Relaxed structures from a DFT study of CH3CH2I adsorbed on Cu(111)

They can include metastable forms and reference structures, such as a clean host or a free molecule. Learned potentials proposed many of the starting structures, and made any amorphous part.

A slab (C2Cu64H5I), relaxed in rev-vdW-DF2 with the first 32 atoms held:
72
Lattice="10.2041 0 0 -5.102 8.837 0 0 0 25" pbc="T T F"
Cu 1.276 0.736 6
Cu 3.826 0.736 6
Cu 6.378 0.736 6
Cu 8.929 0.736 6
Cu 0 2.946 6
Cu 2.551 2.946 6
Cu 5.102 2.946 6
Cu 7.653 2.946 6
Cu -1.276 5.155 6
Cu 1.275 5.155 6
Cu 3.826 5.155 6
Cu 6.378 5.155 6
Cu -2.551 7.364 6
Cu 0 7.364 6
Cu 2.551 7.364 6
Cu 5.102 7.364 6
Cu 0 0 8.083
Cu 2.551 0 8.083
Cu 5.102 0 8.083
Cu 7.653 0 8.083
Cu -1.276 2.209 8.083
Cu 1.275 2.209 8.083
Cu 3.826 2.209 8.083
Cu 6.378 2.209 8.083
Cu -2.551 4.418 8.083
Cu 0 4.418 8.083
Cu 2.551 4.418 8.083
Cu 5.102 4.418 8.083
Cu -3.827 6.628 8.083
Cu -1.276 6.628 8.083
Cu 1.276 6.628 8.083
Cu 3.826 6.628 8.083
Cu 5.07 1.494 10.149
Cu 7.62 1.494 10.15
Cu 6.345 3.703 10.144
Cu -2.588 5.911 10.144
Cu -0.038 5.914 10.139
Cu 2.522 5.914 10.139
Cu 5.072 5.913 10.142
Cu -3.86 8.116 10.139
Cu -1.311 8.12 10.146
Cu 3.794 8.12 10.148
Cu -0.032 1.502 10.159
Cu 2.515 1.501 10.159
Cu -1.3 3.699 10.163
Cu 1.243 3.698 10.155
Cu 3.781 3.697 10.165
Cu 1.242 8.123 10.15
Cu 1.232 0.728 12.185
Cu 3.796 0.75 12.203
Cu 6.338 0.762 12.216
Cu 8.882 0.755 12.208
Cu -0.056 2.973 12.243
Cu 5.072 2.971 12.21
Cu 7.604 2.972 12.214
Cu -1.321 5.192 12.204
Cu 1.234 5.218 12.163
Cu 3.792 5.192 12.195
Cu 6.337 5.18 12.211
Cu -2.591 7.385 12.213
Cu -0.043 7.394 12.217
Cu 2.512 7.397 12.213
Cu 5.061 7.384 12.213
Cu 2.526 2.977 12.252
I 1.33 2.79 14.731
H 3.657 5.062 14.859
H 1.154 5.462 14.946
C 1.661 4.797 15.659
C 3.128 5.084 15.826
H 3.248 6.101 16.239
H 3.616 4.376 16.51
H 1.098 4.727 16.596

A slab (C2Cu64H5I), relaxed in rev-vdW-DF2 with the first 32 atoms held:
72
Lattice="10.2041 0 0 -5.102 8.837 0 0 0 25" pbc="T T F"
Cu 1.276 0.736 6
Cu 3.826 0.736 6
Cu 6.378 0.736 6
Cu 8.929 0.736 6
Cu 0 2.946 6
Cu 2.551 2.946 6
Cu 5.102 2.946 6
Cu 7.653 2.946 6
Cu -1.276 5.155 6
Cu 1.275 5.155 6
Cu 3.826 5.155 6
Cu 6.378 5.155 6
Cu -2.551 7.364 6
Cu 0 7.364 6
Cu 2.551 7.364 6
Cu 5.102 7.364 6
Cu 0 0 8.083
Cu 2.551 0 8.083
Cu 5.102 0 8.083
Cu 7.653 0 8.083
Cu -1.276 2.209 8.083
Cu 1.275 2.209 8.083
Cu 3.826 2.209 8.083
Cu 6.378 2.209 8.083
Cu -2.551 4.418 8.083
Cu 0 4.418 8.083
Cu 2.551 4.418 8.083
Cu 5.102 4.418 8.083
Cu -3.827 6.628 8.083
Cu -1.276 6.628 8.083
Cu 1.276 6.628 8.083
Cu 3.826 6.628 8.083
Cu 2.518 1.49 10.148
Cu 5.067 1.487 10.139
Cu 7.617 1.493 10.146
Cu -1.309 3.703 10.15
Cu 1.242 3.703 10.149
Cu -0.035 5.912 10.144
Cu -3.855 8.122 10.141
Cu -1.307 8.12 10.144
Cu 1.237 8.12 10.143
Cu 3.789 8.123 10.138
Cu -0.034 1.495 10.151
Cu 3.794 3.711 10.16
Cu 6.341 3.709 10.157
Cu -2.595 5.908 10.163
Cu 2.527 5.905 10.165
Cu 5.067 5.906 10.155
Cu 1.234 0.766 12.216
Cu 3.784 0.755 12.213
Cu 6.337 0.756 12.213
Cu 8.884 0.767 12.214
Cu 5.063 2.934 12.184
Cu -0.043 2.971 12.217
Cu 2.499 2.959 12.201
Cu 7.618 2.962 12.209
Cu -1.31 5.179 12.213
Cu 1.221 5.18 12.21
Cu 6.351 5.185 12.242
Cu -2.588 7.399 12.203
Cu -0.043 7.388 12.211
Cu 2.503 7.401 12.196
Cu 5.063 7.425 12.164
Cu 3.769 5.181 12.251
I 4.947 4.972 14.727
H 2.642 7.26 14.839
H 5.149 7.643 14.956
C 4.628 6.979 15.66
C 3.162 7.279 15.812
H 3.045 8.298 16.22
H 2.661 6.575 16.491
H 5.18 6.899 16.603

A slab (C2Cu64H5I), relaxed in rev-vdW-DF2 with the first 32 atoms held:
72
Lattice="10.2041 0 0 -5.102 8.837 0 0 0 25" pbc="T T F"
Cu 1.276 0.736 6
Cu 3.826 0.736 6
Cu 6.378 0.736 6
Cu 8.929 0.736 6
Cu 0 2.946 6
Cu 2.551 2.946 6
Cu 5.102 2.946 6
Cu 7.653 2.946 6
Cu -1.276 5.155 6
Cu 1.275 5.155 6
Cu 3.826 5.155 6
Cu 6.378 5.155 6
Cu -2.551 7.364 6
Cu 0 7.364 6
Cu 2.551 7.364 6
Cu 5.102 7.364 6
Cu 0 0 8.083
Cu 2.551 0 8.083
Cu 5.102 0 8.083
Cu 7.653 0 8.083
Cu -1.276 2.209 8.083
Cu 1.275 2.209 8.083
Cu 3.826 2.209 8.083
Cu 6.378 2.209 8.083
Cu -2.551 4.418 8.083
Cu 0 4.418 8.083
Cu 2.551 4.418 8.083
Cu 5.102 4.418 8.083
Cu -3.827 6.628 8.083
Cu -1.276 6.628 8.083
Cu 1.276 6.628 8.083
Cu 3.826 6.628 8.083
Cu -0.033 1.492 10.145
Cu 2.516 1.492 10.144
Cu 5.066 1.493 10.147
Cu 7.621 1.494 10.147
Cu -1.309 3.698 10.144
Cu 3.793 3.699 10.148
Cu -2.587 5.913 10.142
Cu 5.069 5.913 10.144
Cu -3.859 8.124 10.144
Cu 3.798 8.124 10.134
Cu 1.239 3.713 10.166
Cu 6.342 3.701 10.152
Cu -0.032 5.912 10.161
Cu 2.508 5.907 10.154
Cu -1.303 8.114 10.164
Cu 1.232 8.116 10.154
Cu 1.234 0.761 12.211
Cu 3.781 0.769 12.213
Cu 6.338 0.771 12.204
Cu 8.89 0.762 12.213
Cu -0.05 2.959 12.202
Cu 2.516 2.962 12.211
Cu 5.059 2.97 12.217
Cu 7.604 2.964 12.217
Cu -1.353 5.159 12.181
Cu 3.797 5.177 12.2
Cu 6.328 5.179 12.216
Cu -2.607 7.387 12.204
Cu -0.044 7.405 12.245
Cu 2.536 7.408 12.164
Cu 5.064 7.39 12.209
Cu 1.245 5.17 12.252
I 0.414 6.123 14.722
H 3.637 5.697 14.88
H 2.402 7.914 14.944
C 2.189 7.108 15.66
C 3.321 6.134 15.842
H 4.192 6.673 16.254
H 3.063 5.319 16.532
H 1.777 7.511 16.592

A slab (C2Cu64H5I), relaxed in rev-vdW-DF2 with the first 32 atoms held:
72
Lattice="10.2041 0 0 -5.102 8.837 0 0 0 25" pbc="T T F"
Cu 1.276 0.736 6
Cu 3.826 0.736 6
Cu 6.378 0.736 6
Cu 8.929 0.736 6
Cu 0 2.946 6
Cu 2.551 2.946 6
Cu 5.102 2.946 6
Cu 7.653 2.946 6
Cu -1.276 5.155 6
Cu 1.275 5.155 6
Cu 3.826 5.155 6
Cu 6.378 5.155 6
Cu -2.551 7.364 6
Cu 0 7.364 6
Cu 2.551 7.364 6
Cu 5.102 7.364 6
Cu 0 0 8.083
Cu 2.551 0 8.083
Cu 5.102 0 8.083
Cu 7.653 0 8.083
Cu -1.276 2.209 8.083
Cu 1.275 2.209 8.083
Cu 3.826 2.209 8.083
Cu 6.378 2.209 8.083
Cu -2.551 4.418 8.083
Cu 0 4.418 8.083
Cu 2.551 4.418 8.083
Cu 5.102 4.418 8.083
Cu -3.827 6.628 8.083
Cu -1.276 6.628 8.083
Cu 1.276 6.628 8.083
Cu 3.826 6.628 8.083
Cu -0.037 1.492 10.144
Cu 2.513 1.495 10.139
Cu 5.073 1.495 10.139
Cu 7.623 1.494 10.142
Cu -1.31 3.697 10.138
Cu 1.24 3.701 10.146
Cu 6.345 3.701 10.148
Cu 2.518 5.912 10.149
Cu 5.069 5.913 10.149
Cu 3.793 8.122 10.144
Cu 3.793 3.704 10.151
Cu -2.583 5.92 10.159
Cu -0.036 5.919 10.159
Cu -3.851 8.117 10.164
Cu -1.308 8.116 10.155
Cu 1.23 8.115 10.165
Cu 1.229 0.773 12.204
Cu 3.785 0.799 12.163
Cu 6.342 0.772 12.195
Cu 8.887 0.761 12.211
Cu -0.04 2.966 12.212
Cu 2.508 2.975 12.216
Cu 5.062 2.978 12.213
Cu 7.611 2.965 12.213
Cu -1.319 5.144 12.184
Cu 1.245 5.168 12.203
Cu 3.787 5.18 12.216
Cu 6.33 5.173 12.207
Cu -2.607 7.391 12.244
Cu 2.52 7.389 12.21
Cu 5.052 7.39 12.214
Cu -0.025 7.395 12.252
I -1.24 7.188 14.727
H 6.143 0.671 14.876
H 3.632 1.019 14.948
C 4.147 0.362 15.661
C 5.608 0.677 15.84
H 5.705 1.694 16.258
H 1.003 8.812 16.523
H 3.58 0.278 16.595

A slab (C2Cu64H5I), relaxed in rev-vdW-DF2 with the first 32 atoms held:
72
Lattice="10.2041 0 0 -5.102 8.837 0 0 0 25" pbc="T T F"
Cu 1.276 0.736 6
Cu 3.826 0.736 6
Cu 6.378 0.736 6
Cu 8.929 0.736 6
Cu 0 2.946 6
Cu 2.551 2.946 6
Cu 5.102 2.946 6
Cu 7.653 2.946 6
Cu -1.276 5.155 6
Cu 1.275 5.155 6
Cu 3.826 5.155 6
Cu 6.378 5.155 6
Cu -2.551 7.364 6
Cu 0 7.364 6
Cu 2.551 7.364 6
Cu 5.102 7.364 6
Cu 0 0 8.083
Cu 2.551 0 8.083
Cu 5.102 0 8.083
Cu 7.653 0 8.083
Cu -1.276 2.209 8.083
Cu 1.275 2.209 8.083
Cu 3.826 2.209 8.083
Cu 6.378 2.209 8.083
Cu -2.551 4.418 8.083
Cu 0 4.418 8.083
Cu 2.551 4.418 8.083
Cu 5.102 4.418 8.083
Cu -3.827 6.628 8.083
Cu -1.276 6.628 8.083
Cu 1.276 6.628 8.083
Cu 3.826 6.628 8.083
Cu -0.036 1.495 10.145
Cu 2.51 1.496 10.134
Cu -1.309 3.701 10.147
Cu 1.238 3.701 10.144
Cu 3.791 3.7 10.145
Cu -2.586 5.908 10.15
Cu 2.517 5.906 10.143
Cu -3.86 8.122 10.143
Cu 3.797 8.123 10.142
Cu 5.078 1.488 10.155
Cu 7.611 1.487 10.166
Cu 6.345 3.703 10.151
Cu -0.033 5.922 10.168
Cu 5.068 5.911 10.152
Cu -1.299 8.114 10.156
Cu 1.239 8.121 10.162
Cu 1.229 0.763 12.208
Cu 3.755 0.781 12.166
Cu 6.339 0.778 12.247
Cu 8.898 0.759 12.208
Cu -0.042 2.969 12.213
Cu 2.505 2.971 12.212
Cu 5.056 2.98 12.208
Cu 7.613 2.976 12.214
Cu -1.324 5.172 12.212
Cu 1.242 5.165 12.204
Cu 3.79 5.172 12.216
Cu 6.334 5.18 12.218
Cu -2.604 7.386 12.201
Cu 2.548 7.368 12.18
Cu 5.069 7.387 12.216
Cu -0.054 7.377 12.255
I 0.763 8.303 14.724
H 3.697 1.036 14.944
H -2.391 7.535 14.88
C 3.997 0.258 15.66
C -2.126 8.004 15.842
H -3.05 8.446 16.252
H -1.781 7.223 16.533
H 4.362 0.705 16.592
